Relaxed structures: P63/mmc Zr(0001) on I4/mcm Nb5Ge3(101)

12 cells of Zr(0001) on 2 of Nb5Ge3(101), with [1-210] along [010]; the film is strained by +4.7% and +1.5% in the plane and −2.1% along its normal. The learned potential PET-MAD placed the film on the substrate, for up to three pairs of terminations. DFT then relaxed up to 6 Å on each side of the interface, with the rest of the substrate held and the rest of the film rigid, and the same atoms of each slab alone.

The interface (Ge36Nb60Zr60), relaxed in r2SCAN+rVV10:
156
Lattice="-6.7682 7.5797 0 -8.4885 -7.5797 0 0 0 38.4" pbc="T T F"
Nb -12.063 -0.847 7.053
Nb -4.435 -0.847 7.053
Ge -7.657 -4.516 7.312
Ge -11.466 -3.402 7.268
Ge -3.838 -3.402 7.268
Ge -6.796 3.063 7.312
Nb -14.583 0.431 7.402
Nb -6.955 0.431 7.402
Nb -9.069 -2.197 7.549
Nb -8.209 5.383 7.549
Ge -9.816 0.34 7.787
Ge -2.188 0.34 7.787
Nb -12.068 1.901 7.814
Nb -4.44 1.901 7.814
Nb -6.239 -2.51 8.357
Nb -5.379 5.07 8.357
Nb -9.852 -4.927 8.891
Nb -8.992 2.652 8.891
Ge -13.028 -0.2 9.501
Ge -5.4 -0.2 9.501
Nb -10.851 -1.801 9.568
Nb -3.223 -1.801 9.568
Nb -8.025 -0.319 9.691
Nb -0.397 -0.319 9.691
Ge -4.607 -4.072 9.784
Ge -3.746 3.507 9.784
Nb -7.09 -5.264 9.965
Nb -6.23 2.315 9.965
Ge -8.476 -2.975 10.199
Ge -7.616 4.604 10.199
Nb -10.834 0.957 10.521
Nb -3.206 0.957 10.521
Nb -6.057 -2.365 11.289
Nb -5.197 5.215 11.289
Ge -9.309 -6.047 11.659
Ge -8.449 1.533 11.659
Nb -10.659 -3.74 11.933
Nb -9.799 3.84 11.933
Ge -5.478 -4.892 12.06
Nb -8.862 -1.102 12.06
Nb -1.234 -1.102 12.06
Ge -4.618 2.688 12.06
Nb -13.667 0.386 12.188
Nb -6.038 0.386 12.188
Ge -11.531 -1.232 12.447
Ge -3.903 -1.232 12.447
Nb -7.925 -4.05 12.857
Nb -7.065 3.53 12.857
Nb -10.659 1.079 13.551
Nb -3.031 1.079 13.551
Ge -7.053 -1.74 13.961
Ge -6.193 5.84 13.961
Nb -4.918 -3.358 14.22
Nb -4.058 4.222 14.22
Ge -6.338 -5.66 14.348
Nb -9.722 -1.87 14.348
Nb -2.094 -1.87 14.348
Ge -5.478 1.92 14.348
Nb -8.796 -6.792 14.446
Nb -7.934 0.766 14.477
Ge -9.281 3.074 14.742
Ge -10.164 -4.5 14.785
Nb -12.52 -0.596 15.107
Nb -4.905 -0.604 15.133
Nb -6.884 3.68 15.838
Nb -7.762 -3.908 15.874
Ge -10.107 -0.018 16.209
Ge -2.492 0.011 16.22
Nb -11.463 2.294 16.457
Nb -3.884 2.293 16.503
Ge -7.237 -6.436 16.613
Nb -2.973 -2.628 16.645
Ge -6.353 1.112 16.64
Nb -10.553 -2.65 16.754
Nb -7.727 -1.142 16.832
Nb -6.871 6.462 16.757
Ge -5.583 -2.774 16.941
Ge -4.695 4.833 16.93
Nb -9.643 -5.619 17.541
Nb -8.73 1.95 17.498
Nb -12.36 -0.393 17.97
Nb -4.767 -0.48 18.068
Ge -7.92 4.329 18.357
Nb -6.502 -4.909 18.624
Nb -5.835 2.735 18.637
Ge -8.878 -3.356 18.707
Nb -9.586 -0.768 18.947
Nb -3.82 -3.331 19.02
Nb -1.887 -0.782 18.982
Ge -7.957 -7.042 19.248
Nb -11.663 -3.353 19.168
Ge -3.442 1.499 19.153
Ge -10.906 1.606 19.155
Ge -7.16 0.371 19.261
Nb -5.81 5.536 19.376
Nb -6.547 -2.32 19.484
Zr -12.405 0.046 20.962
Zr -7.956 -4.77 21.133
Zr -3.795 -1.008 21.175
Zr -9.07 1.209 21.189
Zr -8.115 4.258 21.159
Zr -5.624 1.646 21.322
Zr -4.887 -4.162 21.398
Zr -9.995 -2.211 21.466
Zr -2.444 2.179 21.531
Zr -7.207 7.112 21.635
Zr -4.729 4.626 21.655
Zr -7.031 -1.146 21.753
Zr -7.361 -6.514 23.795
Zr -10.955 1.598 23.833
Zr -7.663 2.275 23.761
Zr -9.895 4.773 23.81
Zr -9.596 -4.06 23.91
Zr -6.484 -3.418 23.902
Zr -11.972 -1.44 23.892
Zr -5.319 -0.235 23.926
Zr -2.229 0.311 23.932
Zr -8.746 -0.737 23.972
Zr -4.369 2.877 23.99
Zr -6.71 5.303 23.983
Zr -7.882 -4.724 26.388
Zr -4.632 -4.092 26.388
Zr -10.139 -2.197 26.388
Zr -6.888 -1.565 26.388
Zr -3.638 -0.934 26.388
Zr -0.388 -0.302 26.388
Zr -12.395 0.329 26.388
Zr -9.144 0.961 26.388
Zr -5.894 1.593 26.388
Zr -2.644 2.224 26.388
Zr -8.15 4.119 26.388
Zr -4.9 4.751 26.388
Zr -7.419 -6.575 28.962
Zr -9.675 -4.048 28.962
Zr -6.425 -3.416 28.962
Zr -3.175 -2.785 28.962
Zr -11.931 -1.521 28.962
Zr -8.681 -0.89 28.962
Zr -5.431 -0.258 28.962
Zr -2.181 0.374 28.962
Zr -10.937 1.637 28.962
Zr -7.687 2.268 28.962
Zr -4.437 2.9 28.962
Zr -6.693 5.427 28.962
Zr -7.873 -4.699 31.343
Zr -4.623 -4.067 31.343
Zr -10.129 -2.172 31.343
Zr -6.879 -1.541 31.343
Zr -3.629 -0.909 31.343
Zr -0.379 -0.277 31.343
Zr -12.385 0.354 31.343
Zr -9.135 0.986 31.343
Zr -5.885 1.618 31.343
Zr -2.635 2.249 31.343
Zr -8.141 4.144 31.343
Zr -4.891 4.776 31.343

The strained slab of P63/mmc Zr(0001) alone (Zr60), relaxed in r2SCAN+rVV10:
60
Lattice="-6.7682 7.5797 0 -8.4885 -7.5797 0 0 0 23.04" pbc="T T F"
Zr -7.834 -4.728 6.587
Zr -4.579 -4.074 6.579
Zr -10.094 -2.194 6.587
Zr -6.833 -1.556 6.581
Zr -3.595 -0.933 6.587
Zr -0.336 -0.285 6.582
Zr -12.354 0.323 6.588
Zr -9.08 0.97 6.587
Zr -5.848 1.593 6.589
Zr -2.588 2.235 6.578
Zr -8.108 4.113 6.585
Zr -4.841 4.755 6.585
Zr -9.622 -4.054 8.959
Zr -6.373 -3.422 8.955
Zr -11.876 -1.526 8.964
Zr -8.627 -0.898 8.958
Zr -5.379 -0.267 8.963
Zr -2.13 0.37 8.954
Zr -14.136 0.998 8.966
Zr -10.888 1.634 8.952
Zr -7.632 2.267 8.966
Zr -4.378 2.892 8.957
Zr -9.889 4.788 8.961
Zr -6.642 5.423 8.951
Zr -7.831 -4.729 11.526
Zr -10.087 -2.203 11.526
Zr -6.837 -1.571 11.526
Zr -3.587 -0.94 11.526
Zr -12.343 0.324 11.526
Zr -9.093 0.955 11.526
Zr -5.843 1.587 11.526
Zr -2.592 2.219 11.526
Zr -11.349 3.482 11.526
Zr -8.099 4.114 11.526
Zr -4.849 4.745 11.526
Zr -7.105 7.272 11.526
Zr -7.368 -6.58 14.1
Zr -9.624 -4.054 14.1
Zr -6.374 -3.422 14.1
Zr -3.123 -2.79 14.1
Zr -11.88 -1.527 14.1
Zr -8.63 -0.895 14.1
Zr -5.379 -0.264 14.1
Zr -2.129 0.368 14.1
Zr -10.886 1.631 14.1
Zr -7.636 2.263 14.1
Zr -4.385 2.894 14.1
Zr -6.641 5.421 14.1
Zr -7.821 -4.704 16.48
Zr -4.571 -4.073 16.48
Zr -10.077 -2.178 16.48
Zr -6.827 -1.546 16.48
Zr -3.577 -0.915 16.48
Zr -0.327 -0.283 16.48
Zr -12.333 0.349 16.48
Zr -9.083 0.98 16.48
Zr -5.833 1.612 16.48
Zr -2.583 2.244 16.48
Zr -8.089 4.139 16.48
Zr -4.839 4.77 16.48

The interface (Ge36Nb60Zr60), relaxed in r2SCAN+rVV10:
156
Lattice="-6.7682 7.5797 0 -8.4885 -7.5797 0 0 0 38.4" pbc="T T F"
Nb -9.974 -5.21 6.842
Nb -9.114 2.37 6.842
Nb -12.062 -0.783 7.504
Nb -4.434 -0.783 7.504
Ge -7.578 -4.507 7.633
Ge -11.51 -3.319 7.586
Ge -3.881 -3.319 7.586
Ge -6.718 3.072 7.633
Nb -14.622 0.473 7.912
Nb -6.994 0.473 7.912
Nb -9.032 -2.282 8.022
Nb -8.172 5.298 8.022
Ge -9.773 0.276 8.336
Ge -2.144 0.276 8.336
Nb -11.982 1.92 8.277
Nb -4.354 1.92 8.277
Nb -6.218 -2.502 8.831
Nb -5.357 5.077 8.831
Nb -9.828 -4.914 9.434
Nb -8.968 2.666 9.434
Ge -13.003 -0.195 9.98
Ge -5.375 -0.195 9.98
Nb -10.843 -1.835 10.071
Nb -3.214 -1.835 10.071
Nb -8.002 -0.326 10.237
Nb -0.373 -0.326 10.237
Ge -4.602 -4.079 10.268
Ge -3.742 3.501 10.268
Nb -7.069 -5.258 10.428
Nb -6.209 2.322 10.428
Ge -8.436 -2.963 10.697
Ge -7.576 4.616 10.697
Nb -10.824 0.94 11.039
Nb -3.196 0.94 11.039
Nb -6.04 -2.358 11.787
Nb -5.18 5.221 11.787
Ge -9.292 -6.044 12.169
Ge -8.432 1.535 12.169
Nb -10.659 -3.74 12.428
Nb -9.799 3.84 12.428
Ge -5.478 -4.892 12.556
Nb -8.862 -1.102 12.556
Nb -1.234 -1.102 12.556
Ge -4.618 2.688 12.556
Nb -13.667 0.386 12.683
Nb -6.038 0.386 12.683
Ge -11.531 -1.232 12.943
Ge -3.903 -1.232 12.943
Nb -7.925 -4.05 13.352
Nb -7.065 3.53 13.352
Nb -10.659 1.079 14.046
Nb -3.031 1.079 14.046
Ge -7.053 -1.74 14.456
Ge -6.193 5.84 14.456
Nb -4.918 -3.368 14.718
Nb -4.05 4.22 14.707
Ge -5.49 1.924 14.847
Nb -8.877 5.672 14.845
Nb -9.729 -1.88 14.855
Nb -7.933 0.781 14.947
Ge -13.104 1.899 14.852
Nb -8.794 -6.803 14.956
Ge -10.16 -4.506 15.246
Ge -9.311 3.055 15.282
Nb -4.926 -0.607 15.623
Nb -12.547 -0.617 15.684
Nb -7.747 -3.908 16.299
Nb -6.906 3.679 16.348
Ge -2.494 0.021 16.629
Ge -10.124 0.007 16.725
Nb -11.532 2.266 17.028
Nb -3.9 2.309 16.994
Ge -7.248 -6.456 17.144
Ge -6.381 1.146 17.129
Nb -10.617 -2.637 17.176
Nb -2.962 -2.641 17.19
Nb -7.73 -1.13 17.25
Nb -6.893 6.422 17.275
Ge -5.621 -2.777 17.523
Ge -4.768 4.81 17.514
Nb -9.659 -5.573 17.963
Nb -8.767 1.992 17.993
Nb -4.78 -0.422 18.502
Nb -12.453 -0.494 18.627
Ge -8.637 -3.253 18.84
Ge -7.893 4.359 19.076
Nb -6.606 -4.937 19.193
Nb -5.765 2.683 19.186
Nb -2.095 -0.726 19.283
Nb -9.542 -0.883 19.416
Nb -11.511 -3.322 19.543
Nb -10.652 4.004 19.462
Ge -8.141 -7.201 19.562
Ge -3.371 1.642 19.602
Ge -7.167 0.381 19.667
Ge -10.944 1.385 19.736
Zr -6.427 -2.233 20.43
Zr -6.136 5.606 20.927
Zr -7.838 2.625 21.34
Zr -11.562 -1.02 21.508
Zr -5.029 0.358 21.465
Zr -9.084 -3.533 21.555
Zr -1.563 0.996 21.551
Zr -2.671 -2.085 21.671
Zr -13.689 1.289 21.796
Zr -4.16 3.278 21.863
Zr -8.495 -0.415 22.034
Zr -11.185 2.988 21.955
Zr -4.725 -1.704 23.981
Zr -6.132 4.062 24.001
Zr -11.001 -2.764 24.097
Zr -7.84 -2.345 24.134
Zr -1.307 -0.93 24.094
Zr -13.462 -0.593 24.055
Zr -10.416 0.458 24.14
Zr -6.816 0.992 24.104
Zr -3.63 1.342 24.127
Zr -9.138 3.409 24.144
Zr -9.016 -5.392 24.154
Zr -5.78 -4.713 24.34
Zr -7.148 -6.082 26.604
Zr -9.405 -3.555 26.604
Zr -6.154 -2.923 26.604
Zr -2.904 -2.292 26.604
Zr -11.661 -1.028 26.604
Zr -8.41 -0.397 26.604
Zr -5.16 0.235 26.604
Zr -1.91 0.867 26.604
Zr -10.667 2.13 26.604
Zr -7.416 2.761 26.604
Zr -4.166 3.393 26.604
Zr -6.422 5.92 26.604
Zr -8.941 -5.406 29.178
Zr -5.691 -4.774 29.178
Zr -11.198 -2.879 29.178
Zr -7.947 -2.248 29.178
Zr -4.697 -1.616 29.178
Zr -1.447 -0.984 29.178
Zr -13.454 -0.353 29.178
Zr -10.203 0.279 29.178
Zr -6.953 0.911 29.178
Zr -3.703 1.542 29.178
Zr -9.209 3.437 29.178
Zr -5.959 4.069 29.178
Zr -7.139 -6.057 31.558
Zr -9.395 -3.53 31.558
Zr -6.145 -2.898 31.558
Zr -2.895 -2.267 31.558
Zr -11.651 -1.003 31.558
Zr -8.401 -0.372 31.558
Zr -5.151 0.26 31.558
Zr -1.901 0.891 31.558
Zr -10.657 2.155 31.558
Zr -7.407 2.786 31.558
Zr -4.157 3.418 31.558
Zr -6.413 5.945 31.558

The interface (Ge36Nb60Zr60), relaxed in r2SCAN+rVV10:
156
Lattice="-6.7682 7.5797 0 -8.4885 -7.5797 0 0 0 38.4" pbc="T T F"
Ge -7.611 -4.575 7.015
Ge -6.751 3.004 7.015
Ge -11.478 -3.338 7.217
Ge -3.849 -3.338 7.217
Nb -8.044 -7.163 7.276
Nb -7.184 0.417 7.276
Nb -8.957 -2.252 7.362
Nb -8.096 5.327 7.362
Nb -12.051 1.926 7.596
Nb -4.422 1.926 7.596
Ge -9.916 0.264 7.769
Ge -2.287 0.264 7.769
Nb -6.306 -2.516 8.147
Nb -5.446 5.063 8.147
Nb -9.787 -4.966 8.638
Nb -8.927 2.614 8.638
Ge -12.987 -0.217 9.198
Ge -5.359 -0.217 9.198
Nb -10.813 -1.802 9.432
Nb -3.185 -1.802 9.432
Nb -7.988 -0.312 9.538
Nb -0.36 -0.312 9.538
Ge -4.578 -4.073 9.572
Ge -3.718 3.506 9.572
Nb -7.04 -5.264 9.729
Nb -6.18 2.316 9.729
Ge -8.463 -3.002 10.002
Ge -7.602 4.577 10.002
Nb -10.834 0.959 10.323
Nb -3.206 0.959 10.323
Nb -6.047 -2.366 11.062
Nb -5.187 5.213 11.062
Ge -9.3 -6.034 11.466
Ge -8.44 1.545 11.466
Nb -10.648 -3.734 11.722
Nb -9.788 3.845 11.722
Nb -8.864 -1.088 11.844
Nb -1.236 -1.088 11.844
Ge -12.23 2.689 11.86
Ge -4.602 2.689 11.86
Nb -13.667 0.386 11.979
Nb -6.038 0.386 11.979
Ge -11.531 -1.232 12.239
Ge -3.903 -1.232 12.239
Nb -7.925 -4.05 12.648
Nb -7.065 3.53 12.648
Nb -10.659 1.079 13.343
Nb -3.031 1.079 13.343
Ge -7.053 -1.74 13.752
Ge -6.193 5.84 13.752
Nb -4.918 -3.358 14.012
Nb -4.058 4.222 14.012
Ge -6.338 -5.66 14.139
Nb -9.722 -1.87 14.139
Nb -2.094 -1.87 14.139
Ge -5.478 1.92 14.139
Nb -8.786 -6.811 14.266
Nb -7.926 0.768 14.266
Ge -10.157 -4.495 14.543
Ge -9.284 3.082 14.526
Nb -12.538 -0.597 14.922
Nb -4.903 -0.608 14.92
Nb -7.748 -3.897 15.615
Nb -6.884 3.662 15.645
Ge -10.135 -0.029 16.02
Ge -2.513 -0.011 16.02
Nb -11.495 2.315 16.265
Nb -3.886 2.298 16.284
Ge -7.202 -6.416 16.424
Nb -3.005 -2.639 16.443
Ge -6.33 1.094 16.432
Nb -10.638 -2.643 16.482
Nb -7.74 -1.153 16.581
Nb -6.875 6.474 16.551
Ge -5.622 -2.773 16.84
Ge -4.739 4.84 16.76
Nb -9.634 -5.597 17.173
Nb -8.737 1.921 17.19
Nb -12.326 -0.394 17.801
Nb -4.687 -0.467 17.865
Ge -8.845 -3.152 18.241
Ge -7.985 4.322 18.224
Nb -5.838 2.73 18.415
Nb -6.594 -4.895 18.534
Nb -1.917 -0.743 18.785
Nb -3.829 -3.276 18.888
Nb -9.534 -0.625 18.889
Ge -14.708 0.381 18.869
Nb -11.687 -3.313 19.024
Ge -6.999 0.233 18.973
Ge -10.958 1.636 19.113
Ge -3.402 1.556 19.109
Nb -5.849 5.48 19.244
Nb -6.671 -2.418 19.52
Nb -9.293 -5.215 19.819
Nb -8.445 2.181 19.891
Zr -12.607 0.023 20.833
Zr -3.902 -0.896 21.073
Zr -5.689 1.761 21.141
Zr -8.273 4.629 21.161
Zr -9.957 -2.35 21.293
Zr -4.723 -4.043 21.351
Zr -0.458 -0.228 21.485
Zr -7.233 -0.869 21.598
Zr -4.87 4.687 21.623
Zr -2.741 2.3 21.738
Zr -7.714 -4.592 21.76
Zr -9.846 0.759 21.784
Zr -7.794 2.369 23.637
Zr -11.881 -1.347 23.814
Zr -7.453 -6.641 23.937
Zr -6.4 -3.139 23.941
Zr -3.227 -2.689 23.905
Zr -5.42 -0.02 23.893
Zr -2.253 0.345 23.956
Zr -11.257 1.854 24.012
Zr -4.603 3.051 24.049
Zr -6.774 5.487 23.993
Zr -9.756 -3.958 24.055
Zr -8.759 -0.849 24.101
Zr -7.973 -4.594 26.438
Zr -4.723 -3.962 26.438
Zr -10.229 -2.067 26.438
Zr -6.979 -1.435 26.438
Zr -3.729 -0.804 26.438
Zr -0.479 -0.172 26.438
Zr -12.485 0.46 26.438
Zr -9.235 1.091 26.438
Zr -5.985 1.723 26.438
Zr -2.735 2.354 26.438
Zr -8.241 4.249 26.438
Zr -4.991 4.881 26.438
Zr -7.51 -6.444 29.012
Zr -9.766 -3.918 29.012
Zr -6.516 -3.286 29.012
Zr -3.266 -2.655 29.012
Zr -12.022 -1.391 29.012
Zr -8.772 -0.76 29.012
Zr -5.522 -0.128 29.012
Zr -2.272 0.504 29.012
Zr -11.028 1.767 29.012
Zr -7.778 2.398 29.012
Zr -4.528 3.03 29.012
Zr -6.784 5.557 29.012
Zr -7.964 -4.569 31.392
Zr -4.713 -3.937 31.392
Zr -10.22 -2.042 31.392
Zr -6.97 -1.41 31.392
Zr -3.719 -0.779 31.392
Zr -0.469 -0.147 31.392
Zr -12.476 0.484 31.392
Zr -9.226 1.116 31.392
Zr -5.975 1.748 31.392
Zr -2.725 2.379 31.392
Zr -8.232 4.274 31.392
Zr -4.981 4.906 31.392
